Relaxed structures from a DFT study of the intrinsic stacking fault on (111) in CdTe (F-43m)

They can include metastable forms and reference structures, such as a clean host or a free molecule. Learned potentials proposed many of the starting structures, and made any amorphous part.

The alloy (72 Cd and 72 Te atoms), relaxed in r2SCAN:
144
Lattice="13.9107 -8.0314 0 0 16.0627 0 -2.3185 1.3386 22.7316" pbc="T T T"
Cd 9.274 -5.354 0.489
Cd 2.319 -1.339 0.489
Cd 6.956 -1.339 0.489
Cd 11.593 -1.339 0.489
Cd 0 2.677 0.489
Cd 4.637 2.677 0.489
Cd 9.274 2.677 0.489
Cd 2.319 6.693 0.489
Cd 6.956 6.693 0.489
Cd 11.593 6.693 0.489
Cd 0 10.708 0.489
Cd 4.637 10.708 0.489
Te 9.274 -5.354 3.333
Te 2.318 -1.338 3.333
Te 6.955 -1.338 3.333
Te 11.592 -1.338 3.333
Te 0 2.677 3.333
Te 4.637 2.677 3.333
Te 9.274 2.677 3.333
Te 2.318 6.693 3.333
Te 6.955 6.693 3.333
Te 11.592 6.693 3.333
Te 0 10.709 3.333
Te 4.637 10.709 3.333
Cd 6.955 -4.016 4.28
Cd 11.592 -4.016 4.28
Cd 0 0 4.28
Cd 4.637 0 4.28
Cd 9.274 0 4.28
Cd 2.318 4.016 4.28
Cd 6.955 4.016 4.28
Cd 11.592 4.016 4.28
Cd 0 8.032 4.28
Cd 4.637 8.032 4.28
Cd 9.274 8.032 4.28
Cd 2.318 12.047 4.28
Te 6.955 -4.015 7.119
Te 11.592 -4.015 7.119
Te 0 0 7.119
Te 4.636 0 7.119
Te 9.273 0 7.119
Te 2.318 4.016 7.119
Te 6.955 4.016 7.119
Te 11.592 4.016 7.119
Te 0 8.032 7.119
Te 4.636 8.032 7.119
Te 9.273 8.032 7.119
Te 2.318 12.047 7.119
Cd 11.592 -6.693 8.065
Cd 4.637 -2.677 8.065
Cd 9.273 -2.677 8.065
Cd 2.318 1.339 8.065
Cd 6.955 1.339 8.065
Cd 11.592 1.339 8.065
Cd 0 5.354 8.065
Cd 4.637 5.354 8.065
Cd 9.273 5.354 8.065
Cd 2.318 9.37 8.065
Cd 6.955 9.37 8.065
Cd 0 13.386 8.065
Te 11.593 -6.693 10.904
Te 4.638 -2.678 10.904
Te 9.275 -2.678 10.904
Te 2.32 1.338 10.904
Te 6.957 1.338 10.904
Te 11.593 1.338 10.904
Te 0.001 5.354 10.904
Te 4.638 5.354 10.904
Te 9.275 5.354 10.904
Te 2.32 9.369 10.904
Te 6.957 9.369 10.904
Te 0.001 13.385 10.904
Cd 9.275 -5.355 11.85
Cd 2.319 -1.339 11.85
Cd 6.956 -1.339 11.85
Cd 11.593 -1.339 11.85
Cd 0.001 2.677 11.85
Cd 4.638 2.677 11.85
Cd 9.275 2.677 11.85
Cd 2.319 6.692 11.85
Cd 6.956 6.692 11.85
Cd 11.593 6.692 11.85
Cd 0.001 10.708 11.85
Cd 4.638 10.708 11.85
Te 9.273 -5.354 14.69
Te 2.317 -1.338 14.69
Te 6.954 -1.338 14.69
Te 11.591 -1.338 14.69
Te -0.001 2.678 14.69
Te 4.636 2.678 14.69
Te 9.273 2.678 14.69
Te 2.317 6.693 14.69
Te 6.954 6.693 14.69
Te 11.591 6.693 14.69
Te -0.001 10.709 14.69
Te 4.636 10.709 14.69
Cd 6.954 -4.015 15.636
Cd 11.591 -4.015 15.636
Cd -0.001 0.001 15.636
Cd 4.636 0.001 15.636
Cd 9.273 0.001 15.636
Cd 2.317 4.016 15.636
Cd 6.954 4.016 15.636
Cd 11.591 4.016 15.636
Cd -0.001 8.032 15.636
Cd 4.636 8.032 15.636
Cd 9.273 8.032 15.636
Cd 2.317 12.048 15.636
Te 6.956 -4.016 18.475
Te 11.593 -4.016 18.475
Te 0 0 18.475
Te 4.637 0 18.475
Te 9.274 0 18.475
Te 2.319 4.015 18.475
Te 6.956 4.015 18.475
Te 11.593 4.015 18.475
Te 0 8.031 18.475
Te 4.637 8.031 18.475
Te 9.274 8.031 18.475
Te 2.319 12.047 18.475
Cd 11.593 -6.693 19.425
Cd 4.637 -2.677 19.425
Cd 9.274 -2.677 19.425
Cd 2.319 1.338 19.425
Cd 6.956 1.338 19.425
Cd 11.593 1.338 19.425
Cd 0 5.354 19.425
Cd 4.637 5.354 19.425
Cd 9.274 5.354 19.425
Cd 2.319 9.37 19.425
Cd 6.956 9.37 19.425
Cd 0 13.385 19.425
Te 11.593 -6.693 22.27
Te 4.637 -2.677 22.27
Te 9.274 -2.677 22.27
Te 2.319 1.338 22.27
Te 6.956 1.338 22.27
Te 11.593 1.338 22.27
Te 0 5.354 22.27
Te 4.637 5.354 22.27
Te 9.274 5.354 22.27
Te 2.319 9.37 22.27
Te 6.956 9.37 22.27
Te 0 13.385 22.27
